Relaxed structures: Fm-3m Mg2Sn(110) on Pm-3m BaSnO3(110)

3 cells of Mg2Sn(110) on 4 of BaSnO3(110), with [1-1-2] along [001]; the film is strained by −0.1% and −0.1% in the plane and +0.1% along its normal. The learned potential PET-MAD placed the film on the substrate, for up to three pairs of terminations. DFT then relaxed up to 6 Å on each side of the interface, with the rest of the substrate held and the rest of the film rigid, and the same atoms of each slab alone.

The interface (28 Ba, 60 Mg, 84 O and 58 Sn atoms), relaxed in r2SCAN+rVV10:
230
Lattice="8.2465 0 0 0 11.6624 0 0 0 57.6" pbc="T T F"
O 2.063 4.471 7.271
O 6.186 4.471 7.271
O 2.063 10.302 7.271
O 6.186 10.302 7.271
Ba 0.001 5.684 8.28
Ba 4.124 5.684 8.28
Ba 0.001 11.515 8.28
Ba 4.124 11.515 8.28
O 0.001 2.621 8.423
O 4.124 2.621 8.423
O 0.001 8.452 8.423
O 4.124 8.452 8.423
Sn 2.063 2.974 8.521
Sn 6.186 2.974 8.521
Sn 2.063 8.805 8.521
Sn 6.186 8.805 8.521
O 2.062 1.304 9.719
O 6.185 1.304 9.719
O 2.062 7.136 9.719
O 6.185 7.136 9.719
O 2.058 4.23 10.092
O 6.181 4.23 10.092
O 2.058 10.061 10.092
O 6.181 10.061 10.092
O -0.001 0.017 11.351
O 4.123 0.017 11.351
Ba 4.121 2.889 11.401
Ba 8.244 2.889 11.401
O -0.001 5.848 11.351
Sn 2.061 5.826 11.355
O 4.123 5.848 11.351
Sn 6.184 5.826 11.355
Ba 4.121 8.72 11.401
Ba 8.244 8.72 11.401
Sn 2.061 11.657 11.355
Sn 6.184 11.657 11.355
O 2.062 1.458 12.823
O 6.185 1.458 12.823
O 2.062 4.373 12.823
O 6.185 4.373 12.823
O 2.062 7.289 12.823
O 6.185 7.289 12.823
O 2.062 10.205 12.823
O 6.185 10.205 12.823
Ba 0 0 14.281
Ba 4.123 0 14.281
O 0 2.916 14.281
Sn 2.062 2.916 14.281
O 4.123 2.916 14.281
Sn 6.185 2.916 14.281
Ba 0 5.831 14.281
Ba 4.123 5.831 14.281
O 0 8.747 14.281
Sn 2.062 8.747 14.281
O 4.123 8.747 14.281
Sn 6.185 8.747 14.281
O 2.062 1.458 15.739
O 6.185 1.458 15.739
O 2.062 4.373 15.739
O 6.185 4.373 15.739
O 2.062 7.289 15.739
O 6.185 7.289 15.739
O 2.062 10.205 15.739
O 6.185 10.205 15.739
O 0 0 17.197
Sn 2.062 0 17.197
O 4.123 0 17.197
Sn 6.185 0 17.197
Ba 0 2.916 17.197
Ba 4.123 2.916 17.197
O 0 5.831 17.197
Sn 2.062 5.831 17.197
O 4.123 5.831 17.197
Sn 6.185 5.831 17.197
Ba 0 8.747 17.197
Ba 4.123 8.747 17.197
O 2.062 1.458 18.655
O 6.185 1.458 18.655
O 2.062 4.373 18.655
O 6.185 4.373 18.655
O 2.062 7.289 18.655
O 6.185 7.289 18.655
O 2.062 10.205 18.655
O 6.185 10.205 18.655
Ba 0 0 20.113
Ba 4.123 0 20.113
O 0 2.916 20.113
Sn 2.062 2.916 20.113
O 4.123 2.916 20.113
Sn 6.185 2.916 20.113
Ba 0 5.831 20.113
Ba 4.123 5.831 20.113
O 0 8.747 20.113
Sn 2.062 8.747 20.113
O 4.123 8.747 20.113
Sn 6.185 8.747 20.113
O 2.062 1.458 21.57
O 6.185 1.458 21.57
O 2.062 4.373 21.57
O 6.185 4.373 21.57
O 2.062 7.289 21.57
O 6.185 7.289 21.57
O 2.062 10.205 21.57
O 6.185 10.205 21.57
Ba 4.12 8.751 22.94
Sn 2.054 0.003 23.033
Sn 6.197 -0.001 23.005
Ba 0.034 2.924 23.002
Ba 4.079 2.908 23.023
Sn 2.05 5.826 23.031
Sn 6.191 5.833 23.01
O 8.238 5.809 23.043
Ba 0.01 8.756 23.017
O 8.243 11.654 22.985
O 4.128 5.878 23.051
O 4.135 11.643 23.109
O 2.037 1.441 24.536
O 6.23 1.47 24.468
O 6.168 4.41 24.529
O 2.039 4.404 24.561
O 6.345 7.241 24.597
O 1.927 7.255 24.6
O 1.967 10.233 24.597
O 6.286 10.275 24.603
O 4.164 8.722 25.511
Ba 4.127 0.01 25.845
Ba 8.236 0.089 25.796
Ba 4.108 5.757 25.778
Sn 6.161 2.894 25.928
Ba 0.001 5.84 25.851
O 4.175 2.844 26.035
Sn 2.157 8.741 26.013
Sn 6.14 8.748 25.997
Sn 2.042 2.896 26.232
O 8.112 3.107 26.234
O 8.224 8.811 26.332
O 5.953 1.392 27.447
O 6.056 4.217 27.667
Mg 4.616 2.671 28.263
O 3.74 6.176 28.273
O 0.024 11.239 28.28
Mg 7.799 3.419 28.361
Mg 0.284 9.337 28.358
Mg 6.485 0.104 28.84
Mg 3.151 7.9 28.844
Sn 5.794 8.807 28.794
Sn 1.337 1.151 28.929
Sn 2.453 4.543 28.889
Mg 5.54 5.719 28.889
Sn 4.766 0.961 31.097
Sn 7.116 4.857 31.148
Mg 7.252 7.756 31.112
Sn 1.725 8.739 31.117
Mg 7.495 2.006 31.21
Mg 4.375 3.79 31.238
Mg 4.503 9.763 31.209
Mg 1.604 5.84 31.291
Mg 2.003 11.606 31.324
Sn 0.421 0.964 33.567
Mg 3.17 1.936 33.567
Mg 0.421 3.879 33.567
Sn 3.17 4.851 33.567
Mg 5.918 5.823 33.567
Mg 3.17 7.767 33.567
Sn 5.918 8.739 33.567
Mg 0.421 9.71 33.567
Mg 5.918 11.654 33.567
Sn 4.544 0.964 35.953
Mg 7.293 1.936 35.953
Mg 4.544 3.879 35.953
Sn 7.293 4.851 35.953
Mg 1.795 5.823 35.953
Mg 7.293 7.767 35.953
Sn 1.795 8.739 35.953
Mg 4.544 9.71 35.953
Mg 1.795 11.654 35.953
Sn 0.421 0.964 38.339
Mg 3.17 1.936 38.339
Mg 0.421 3.879 38.339
Sn 3.17 4.851 38.339
Mg 5.918 5.823 38.339
Mg 3.17 7.767 38.339
Sn 5.918 8.739 38.339
Mg 0.421 9.71 38.339
Mg 5.918 11.654 38.339
Sn 4.544 0.964 40.724
Mg 7.293 1.936 40.724
Mg 4.544 3.879 40.724
Sn 7.293 4.851 40.724
Mg 1.795 5.823 40.724
Mg 7.293 7.767 40.724
Sn 1.795 8.739 40.724
Mg 4.544 9.71 40.724
Mg 1.795 11.654 40.724
Sn 0.421 0.964 43.11
Mg 3.17 1.936 43.11
Mg 0.421 3.879 43.11
Sn 3.17 4.851 43.11
Mg 5.918 5.823 43.11
Mg 3.17 7.767 43.11
Sn 5.918 8.739 43.11
Mg 0.421 9.71 43.11
Mg 5.918 11.654 43.11
Sn 4.544 0.964 45.496
Mg 7.293 1.936 45.496
Mg 4.544 3.879 45.496
Sn 7.293 4.851 45.496
Mg 1.795 5.823 45.496
Mg 7.293 7.767 45.496
Sn 1.795 8.739 45.496
Mg 4.544 9.71 45.496
Mg 1.795 11.654 45.496
Mg 5.88 0.019 47.921
Sn 0.418 0.963 47.891
Mg 3.209 1.907 47.922
Mg 0.382 3.906 47.921
Sn 3.167 4.85 47.891
Mg 5.958 5.795 47.922
Mg 3.131 7.794 47.921
Sn 5.916 8.737 47.891
Mg 0.46 9.682 47.922
Mg 7.175 2.018 50.101
Mg 4.657 3.801 50.108
Mg 1.677 5.906 50.101
Mg 7.406 7.688 50.108
Mg 4.426 9.793 50.101
Mg 1.909 11.576 50.108
Sn 4.54 0.964 50.387
Sn 7.289 4.852 50.387
Sn 1.792 8.739 50.387

The strained slab of Fm-3m Mg2Sn(110) alone (60 Mg and 30 Sn atoms), relaxed in r2SCAN+rVV10:
90
Lattice="8.2465 0 0 0 11.6624 0 0 0 35.84" pbc="T T F"
Sn 0.38 0.968 7.059
Sn 3.129 4.856 7.059
Sn 5.878 8.743 7.059
Mg 3.005 2.028 7.333
Mg 0.503 3.796 7.332
Mg 5.754 5.916 7.333
Mg 3.252 7.684 7.332
Mg 0.256 9.803 7.333
Mg 6.001 11.571 7.332
Mg 1.713 0.023 9.537
Sn 4.504 0.968 9.537
Mg 7.295 1.913 9.537
Mg 4.462 3.91 9.537
Sn 7.253 4.855 9.537
Mg 1.797 5.801 9.537
Mg 7.211 7.798 9.537
Sn 1.755 8.743 9.537
Mg 4.546 9.688 9.537
Sn 0.381 0.968 11.956
Mg 3.13 1.94 11.956
Mg 0.381 3.884 11.956
Sn 3.13 4.856 11.956
Mg 5.879 5.828 11.956
Mg 3.13 7.771 11.956
Sn 5.879 8.743 11.956
Mg 0.381 9.715 11.956
Mg 5.879 11.659 11.956
Sn 4.505 0.968 14.341
Mg 7.253 1.94 14.341
Mg 4.505 3.884 14.341
Sn 7.253 4.856 14.341
Mg 1.756 5.828 14.341
Mg 7.253 7.771 14.341
Sn 1.756 8.743 14.341
Mg 4.505 9.715 14.341
Mg 1.756 11.659 14.341
Sn 0.381 0.968 16.727
Mg 3.13 1.94 16.727
Mg 0.381 3.884 16.727
Sn 3.13 4.856 16.727
Mg 5.879 5.828 16.727
Mg 3.13 7.771 16.727
Sn 5.879 8.743 16.727
Mg 0.381 9.715 16.727
Mg 5.879 11.659 16.727
Sn 4.505 0.968 19.113
Mg 7.253 1.94 19.113
Mg 4.505 3.884 19.113
Sn 7.253 4.856 19.113
Mg 1.756 5.828 19.113
Mg 7.253 7.771 19.113
Sn 1.756 8.743 19.113
Mg 4.505 9.715 19.113
Mg 1.756 11.659 19.113
Sn 0.381 0.968 21.499
Mg 3.13 1.94 21.499
Mg 0.381 3.884 21.499
Sn 3.13 4.856 21.499
Mg 5.879 5.828 21.499
Mg 3.13 7.771 21.499
Sn 5.879 8.743 21.499
Mg 0.381 9.715 21.499
Mg 5.879 11.659 21.499
Sn 4.505 0.968 23.884
Mg 7.253 1.94 23.884
Mg 4.505 3.884 23.884
Sn 7.253 4.856 23.884
Mg 1.756 5.828 23.884
Mg 7.253 7.771 23.884
Sn 1.756 8.743 23.884
Mg 4.505 9.715 23.884
Mg 1.756 11.659 23.884
Mg 5.841 0.024 26.309
Sn 0.379 0.967 26.28
Mg 3.17 1.912 26.31
Mg 0.343 3.911 26.309
Sn 3.127 4.855 26.28
Mg 5.919 5.799 26.31
Mg 3.092 7.799 26.309
Sn 5.876 8.742 26.28
Mg 0.421 9.687 26.31
Mg 7.136 2.023 28.49
Mg 4.618 3.805 28.496
Mg 1.638 5.91 28.49
Mg 7.367 7.693 28.496
Mg 4.387 9.798 28.49
Mg 1.869 11.58 28.496
Sn 4.501 0.969 28.775
Sn 7.25 4.856 28.775
Sn 1.752 8.744 28.775
